Relaxed structures from a DFT study of In on W's site in free-standing monolayer 2H-WS2

They can include metastable forms and reference structures, such as a clean host or a free molecule. Learned potentials proposed many of the starting structures, and made any amorphous part.

A slab (InS72W35, charge +2, net moment 1 μB), relaxed in rev-vdW-DF2:
108
Lattice="19.0394 0 0 -9.5197 16.4886 0 0 0 19" pbc="T T F"
S 3.176 1.833 7.933
S 6.356 1.839 7.914
S 9.519 1.839 7.908
S 12.688 1.841 7.913
S 15.882 1.815 7.94
S -0.005 2.02 7.898
S 1.607 4.647 7.911
S 4.771 4.585 7.913
S 7.938 4.583 7.913
S 11.103 4.581 7.913
S 14.271 4.582 7.911
S -1.605 4.659 7.904
S -3.18 7.343 7.91
S 3.18 7.342 7.91
S 6.352 7.324 7.909
S 9.519 7.325 7.913
S 12.689 7.326 7.907
S 0.001 7.355 7.909
S -4.751 10.063 7.91
S -1.583 10.078 7.907
S 1.582 10.076 7.907
S 4.749 10.059 7.911
S 7.939 10.068 7.914
S 11.103 10.068 7.912
S -6.287 12.769 7.904
S -3.15 12.812 7.909
S -0.003 12.821 7.907
S 3.146 12.809 7.909
S 6.282 12.764 7.902
S 9.513 12.848 7.941
S -7.773 15.473 7.898
S 4.676 15.547 7.902
S 7.745 15.464 7.888
S -4.692 15.557 7.911
S -1.571 15.572 7.91
S 1.566 15.571 7.911
W 6.378 0.004 9.494
W 9.518 0.009 9.491
W 12.66 0.004 9.492
W 11.101 2.749 9.491
W 1.62 2.848 9.499
W 4.774 2.756 9.496
W 7.94 2.752 9.492
W 14.278 2.752 9.493
W -1.597 2.872 9.498
W -0.001 5.539 9.494
W 3.193 5.522 9.494
W 6.353 5.501 9.492
W 9.521 5.497 9.49
W 12.69 5.5 9.49
W 15.846 5.519 9.491
W 4.766 8.238 9.491
W 7.931 8.239 9.491
W 11.108 8.239 9.49
W 14.273 8.24 9.489
W -1.588 8.257 9.489
W 1.589 8.255 9.49
W -3.163 10.984 9.489
W 0 10.992 9.489
W 3.161 10.982 9.49
W 6.334 10.962 9.492
W 9.522 10.989 9.494
W 12.703 10.964 9.492
W -7.83 13.669 9.498
W -4.723 13.718 9.494
W -1.576 13.737 9.49
W 1.571 13.735 9.49
W 4.72 13.717 9.493
W 7.825 13.654 9.498
W 6.218 16.44 9.497
W -6.243 16.468 9.499
In 9.509 16.482 9.508
S 3.18 1.835 11.064
S 6.36 1.839 11.074
S 9.52 1.838 11.073
S 12.686 1.841 11.07
S 15.878 1.817 11.052
S -0.007 2.027 11.104
S 4.773 4.589 11.074
S 7.939 4.584 11.07
S 11.104 4.582 11.068
S 14.269 4.585 11.072
S -1.607 4.665 11.084
S 1.607 4.653 11.08
S -3.181 7.346 11.07
S 3.18 7.346 11.073
S 6.352 7.326 11.074
S 9.52 7.325 11.068
S 12.69 7.326 11.072
S 0 7.359 11.073
S -4.748 10.061 11.07
S -1.582 10.079 11.071
S 1.581 10.077 11.072
S 4.747 10.059 11.071
S 7.937 10.066 11.071
S 11.105 10.065 11.072
S -6.283 12.764 11.085
S -3.146 12.809 11.073
S -0.002 12.819 11.072
S 3.143 12.807 11.072
S 6.277 12.761 11.087
S 9.513 12.843 11.052
S -7.767 15.468 11.104
S 4.671 15.545 11.086
S 7.738 15.459 11.112
S -4.686 15.554 11.08
S -1.568 15.57 11.073
S 1.565 15.57 11.071

A slab (InS72W35, charge +1, net moment 2 μB), relaxed in rev-vdW-DF2:
108
Lattice="19.0394 0 0 -9.5197 16.4886 0 0 0 19" pbc="T T F"
S 3.166 1.827 7.941
S 6.354 1.838 7.921
S 9.519 1.837 7.919
S 12.684 1.839 7.92
S 15.874 1.828 7.941
S 0 2.031 7.89
S 4.769 4.583 7.921
S 7.935 4.582 7.922
S 11.102 4.583 7.922
S 14.269 4.584 7.921
S -1.606 4.654 7.913
S 1.605 4.654 7.913
S -3.18 7.345 7.919
S 3.18 7.344 7.92
S 6.35 7.326 7.92
S 9.519 7.326 7.922
S 12.688 7.327 7.919
S 0 7.356 7.918
S -4.748 10.062 7.92
S -1.582 10.078 7.918
S 1.584 10.078 7.918
S 4.749 10.063 7.919
S 7.935 10.067 7.921
S 11.104 10.067 7.921
S -6.29 12.771 7.913
S -3.147 12.809 7.918
S 0.001 12.82 7.918
S 3.149 12.81 7.918
S 6.292 12.772 7.913
S 9.521 12.834 7.941
S -7.76 15.473 7.89
S 7.76 15.473 7.89
S -4.685 15.551 7.913
S -1.569 15.57 7.919
S 1.569 15.57 7.919
S 4.686 15.553 7.913
In 0 0 9.501
W 6.378 0.002 9.499
W 9.52 0.006 9.499
W 12.661 0.003 9.499
W 4.767 2.752 9.5
W 7.937 2.75 9.499
W 11.1 2.751 9.499
W 14.271 2.753 9.499
W -1.607 2.859 9.5
W 1.607 2.858 9.5
W 0 5.539 9.499
W 3.191 5.522 9.499
W 6.35 5.5 9.499
W 9.518 5.497 9.499
W 12.688 5.5 9.499
W 15.847 5.522 9.499
W 4.764 8.242 9.499
W 7.932 8.24 9.499
W 11.107 8.24 9.499
W 14.275 8.242 9.499
W -1.588 8.256 9.499
W 1.589 8.256 9.499
W -3.162 10.984 9.499
W 0.001 10.992 9.499
W 3.164 10.984 9.499
W 6.333 10.965 9.499
W 9.52 10.984 9.499
W 12.707 10.964 9.499
W -7.846 13.668 9.5
W -4.721 13.718 9.499
W -1.573 13.735 9.499
W 1.575 13.736 9.499
W 4.723 13.719 9.499
W 7.848 13.669 9.499
W -6.24 16.45 9.5
W 6.24 16.451 9.5
S 3.166 1.827 11.058
S 6.354 1.838 11.078
S 9.519 1.837 11.079
S 12.684 1.839 11.078
S 15.873 1.828 11.057
S 0 2.032 11.11
S 4.769 4.583 11.078
S 7.935 4.582 11.076
S 11.102 4.583 11.076
S 14.269 4.584 11.078
S -1.606 4.655 11.085
S 1.605 4.654 11.086
S -3.18 7.345 11.079
S 3.18 7.344 11.079
S 6.35 7.326 11.079
S 9.519 7.326 11.076
S 12.688 7.327 11.079
S 0 7.357 11.08
S -4.748 10.062 11.079
S -1.582 10.078 11.08
S 1.584 10.078 11.08
S 4.749 10.063 11.079
S 7.935 10.067 11.078
S 11.104 10.067 11.078
S -6.29 12.771 11.086
S -3.146 12.809 11.08
S 0.001 12.82 11.08
S 3.149 12.81 11.08
S 6.292 12.772 11.086
S 9.52 12.834 11.058
S -7.759 15.472 11.11
S 7.759 15.473 11.11
S -4.685 15.551 11.086
S -1.568 15.57 11.079
S 1.569 15.57 11.079
S 4.685 15.552 11.085

A slab (InS72W35, net moment 1 μB), relaxed in rev-vdW-DF2:
108
Lattice="19.0394 0 0 -9.5197 16.4886 0 0 0 19" pbc="T T F"
S 3.166 1.824 7.947
S 6.353 1.838 7.925
S 9.521 1.835 7.923
S 12.685 1.836 7.924
S 15.863 1.834 7.937
S 0.012 2.02 7.895
S -1.602 4.641 7.92
S 4.767 4.585 7.923
S 7.936 4.581 7.925
S 11.104 4.582 7.925
S 14.272 4.585 7.924
S 1.605 4.657 7.913
S -3.177 7.342 7.921
S 3.178 7.346 7.921
S 6.349 7.327 7.923
S 9.52 7.326 7.925
S 12.691 7.327 7.923
S -0.001 7.356 7.92
S -4.748 10.062 7.922
S -1.582 10.078 7.921
S 1.581 10.079 7.921
S 4.746 10.063 7.921
S 7.932 10.068 7.923
S 11.105 10.069 7.925
S -6.29 12.773 7.914
S -3.147 12.81 7.921
S 0.001 12.82 7.921
S 3.148 12.811 7.921
S 6.289 12.769 7.913
S 9.523 12.835 7.947
S -7.754 15.47 7.882
S -4.686 15.55 7.913
S 7.776 15.47 7.895
S -1.568 15.569 7.922
S 1.573 15.569 7.921
S 4.699 15.555 7.921
W 9.522 0.002 9.501
W 7.938 2.749 9.501
W 11.103 2.75 9.501
W -1.617 2.833 9.502
W 4.766 2.755 9.501
W 14.27 2.754 9.501
W 1.6 2.862 9.501
W -3.186 5.522 9.501
W 0.003 5.54 9.501
W 3.189 5.526 9.501
W 6.35 5.499 9.5
W 9.52 5.496 9.501
W 12.69 5.499 9.501
W 4.761 8.243 9.501
W 7.933 8.24 9.501
W 11.108 8.24 9.501
W 14.278 8.241 9.501
W -1.588 8.256 9.501
W 1.587 8.258 9.501
W -6.329 10.966 9.501
W -3.162 10.984 9.501
W 0 10.993 9.501
W 3.162 10.985 9.501
W 6.328 10.964 9.501
W 9.517 10.984 9.501
W -7.846 13.665 9.501
W -4.721 13.719 9.501
W -1.573 13.735 9.501
W 1.576 13.736 9.502
W 4.723 13.716 9.501
W 7.841 13.673 9.502
In -9.509 16.483 9.498
W -6.236 16.451 9.501
W -3.141 16.487 9.501
W 3.144 16.487 9.501
W 6.258 16.472 9.502
S 3.166 1.824 11.055
S 6.352 1.838 11.077
S 9.521 1.835 11.079
S 12.685 1.836 11.078
S 15.863 1.834 11.066
S 0.011 2.019 11.106
S -1.601 4.641 11.082
S 4.767 4.585 11.079
S 7.936 4.581 11.076
S 11.104 4.582 11.077
S 14.272 4.585 11.078
S 1.606 4.658 11.089
S -3.177 7.342 11.081
S 3.178 7.346 11.08
S 6.349 7.327 11.078
S 9.52 7.326 11.077
S 12.691 7.326 11.079
S -0.001 7.356 11.082
S -4.748 10.062 11.08
S -1.583 10.078 11.081
S 1.581 10.079 11.082
S 4.747 10.063 11.081
S 7.932 10.068 11.079
S 11.105 10.069 11.077
S -6.29 12.774 11.088
S -3.148 12.81 11.081
S 0.001 12.82 11.082
S 3.148 12.81 11.082
S 6.289 12.769 11.089
S 9.523 12.835 11.055
S -7.755 15.471 11.118
S -4.687 15.55 11.088
S 7.778 15.47 11.107
S -1.568 15.569 11.08
S 1.573 15.569 11.081
S 4.699 15.555 11.083

A slab (InS72W35, charge -1, net moment 2 μB), relaxed in rev-vdW-DF2:
108
Lattice="19.0394 0 0 -9.5197 16.4886 0 0 0 19" pbc="T T F"
S 3.188 1.84 7.932
S 6.357 1.834 7.925
S 9.521 1.833 7.924
S 12.69 1.834 7.926
S 15.877 1.824 7.95
S -0.01 2.006 7.893
S 1.601 4.633 7.918
S 4.767 4.589 7.925
S 7.936 4.582 7.925
S 11.106 4.581 7.926
S 14.277 4.585 7.924
S -1.601 4.655 7.91
S -3.175 7.347 7.922
S 3.175 7.342 7.92
S 6.348 7.329 7.924
S 9.52 7.328 7.926
S 12.693 7.328 7.924
S 0.002 7.354 7.921
S -4.745 10.066 7.922
S -1.581 10.08 7.92
S 1.581 10.078 7.92
S 4.746 10.063 7.922
S 7.933 10.073 7.926
S 11.109 10.072 7.925
S -6.288 12.775 7.91
S -3.15 12.814 7.922
S -0.001 12.819 7.92
S 3.147 12.809 7.922
S 6.289 12.776 7.909
S -7.786 15.475 7.892
S 4.69 15.547 7.91
S 7.768 15.476 7.887
S -4.707 15.558 7.918
S -1.574 15.568 7.921
S 1.569 15.567 7.922
S 9.519 12.838 7.951
In 0.005 0.002 9.497
W 3.264 0.003 9.501
W 9.518 -0.001 9.5
W 7.94 2.75 9.5
W 11.105 2.748 9.5
W 1.635 2.826 9.5
W 4.773 2.756 9.5
W 14.277 2.753 9.5
W -1.598 2.864 9.5
W -3.182 5.527 9.501
W -0.001 5.536 9.5
W 3.18 5.524 9.5
W 6.352 5.501 9.5
W 9.521 5.497 9.5
W 12.693 5.499 9.5
W -4.758 8.245 9.501
W 4.758 8.243 9.501
W 7.932 8.243 9.501
W 11.109 8.243 9.501
W -1.585 8.259 9.501
W 1.588 8.257 9.5
W -6.324 10.97 9.501
W -3.16 10.986 9.501
W 0 10.992 9.501
W 3.161 10.983 9.501
W 6.325 10.97 9.501
W 9.522 10.987 9.501
W -7.837 13.673 9.501
W -4.726 13.72 9.501
W -1.575 13.736 9.501
W 1.573 13.734 9.501
W 4.723 13.718 9.501
W 7.842 13.659 9.501
W -3.146 16.481 9.501
W 3.144 16.481 9.5
W 6.231 16.452 9.5
S 3.187 1.841 11.068
S 6.357 1.834 11.076
S 9.521 1.833 11.077
S 12.69 1.834 11.075
S 15.877 1.825 11.051
S -0.01 2.005 11.107
S 1.601 4.633 11.083
S 4.767 4.589 11.076
S 7.936 4.582 11.076
S 11.106 4.581 11.075
S 14.277 4.585 11.076
S -1.601 4.655 11.091
S -3.175 7.347 11.079
S 3.175 7.342 11.08
S 6.348 7.329 11.077
S 9.521 7.328 11.075
S 12.693 7.328 11.077
S 0.002 7.354 11.08
S -4.745 10.066 11.08
S -1.581 10.08 11.081
S 1.581 10.078 11.081
S 4.746 10.063 11.08
S 7.933 10.072 11.076
S 11.109 10.072 11.077
S -6.288 12.775 11.092
S -3.15 12.813 11.08
S -0.001 12.819 11.081
S 3.147 12.809 11.08
S 6.289 12.776 11.093
S 9.519 12.839 11.051
S -7.788 15.477 11.107
S 4.69 15.547 11.092
S 7.769 15.477 11.113
S -4.707 15.559 11.084
S -1.574 15.568 11.081
S 1.569 15.567 11.079

A slab (InS72W35, charge -2, net moment 1 μB), relaxed in rev-vdW-DF2:
108
Lattice="19.0394 0 0 -9.5197 16.4886 0 0 0 19" pbc="T T F"
S 3.171 1.831 7.943
S 6.352 1.832 7.925
S 9.52 1.831 7.925
S 12.687 1.832 7.925
S 15.869 1.831 7.944
S 0 2.011 7.892
S -1.599 4.645 7.912
S 1.599 4.645 7.912
S 4.762 4.585 7.925
S 7.933 4.581 7.926
S 11.106 4.58 7.926
S 14.277 4.585 7.925
S -3.174 7.345 7.921
S 3.174 7.345 7.92
S 6.346 7.329 7.925
S 9.52 7.328 7.926
S 12.694 7.329 7.925
S 0 7.356 7.921
S -4.746 10.067 7.92
S -1.581 10.08 7.919
S 1.581 10.08 7.919
S 4.746 10.067 7.92
S 7.93 10.072 7.925
S 11.109 10.072 7.925
S -6.297 12.782 7.912
S -3.15 12.811 7.921
S 0 12.818 7.919
S 3.149 12.811 7.92
S 6.296 12.782 7.912
S 9.52 12.827 7.944
S -7.778 15.483 7.892
S 7.778 15.483 7.893
S -4.698 15.551 7.912
S -1.572 15.565 7.92
S 1.571 15.565 7.92
S 4.698 15.551 7.912
In 0.001 -0.001 9.501
W 7.936 2.747 9.5
W 11.103 2.747 9.5
W -1.618 2.849 9.5
W 1.618 2.849 9.5
W 4.765 2.752 9.5
W 14.274 2.751 9.5
W -3.178 5.527 9.5
W 0 5.538 9.5
W 3.177 5.527 9.5
W 6.347 5.499 9.5
W 9.52 5.496 9.5
W 12.692 5.499 9.5
W -4.757 8.246 9.5
W 4.756 8.246 9.5
W 7.931 8.242 9.5
W 11.109 8.242 9.5
W -1.587 8.259 9.5
W 1.586 8.259 9.5
W -6.322 10.974 9.5
W -3.16 10.985 9.5
W 0 10.992 9.5
W 3.16 10.985 9.5
W 6.322 10.974 9.5
W 9.52 10.986 9.5
W -7.861 13.663 9.5
W -4.724 13.72 9.5
W -1.574 13.733 9.5
W 1.574 13.733 9.5
W 4.723 13.72 9.5
W 7.861 13.663 9.5
W -6.243 16.466 9.5
W -3.145 16.477 9.5
W 0 16.485 9.5
W 3.144 16.477 9.5
W 6.243 16.465 9.5
S 3.171 1.831 11.056
S 6.352 1.832 11.074
S 9.52 1.831 11.075
S 12.687 1.832 11.074
S 15.868 1.831 11.056
S 0 2.011 11.108
S -1.599 4.645 11.088
S 1.599 4.645 11.088
S 4.762 4.585 11.074
S 7.933 4.581 11.073
S 11.106 4.581 11.073
S 14.277 4.585 11.074
S -3.174 7.345 11.079
S 3.174 7.345 11.079
S 6.346 7.329 11.075
S 9.52 7.328 11.073
S 12.693 7.329 11.075
S 0 7.356 11.079
S -4.746 10.067 11.079
S -1.581 10.08 11.08
S 1.581 10.08 11.08
S 4.746 10.067 11.079
S 7.93 10.072 11.074
S 11.109 10.072 11.074
S -6.297 12.782 11.088
S -3.149 12.811 11.079
S 0 12.818 11.08
S 3.149 12.811 11.079
S 6.296 12.782 11.088
S 9.52 12.827 11.056
S -7.777 15.483 11.108
S 7.777 15.483 11.108
S -4.698 15.551 11.087
S -1.572 15.565 11.079
S 1.571 15.565 11.079
S 4.697 15.551 11.088
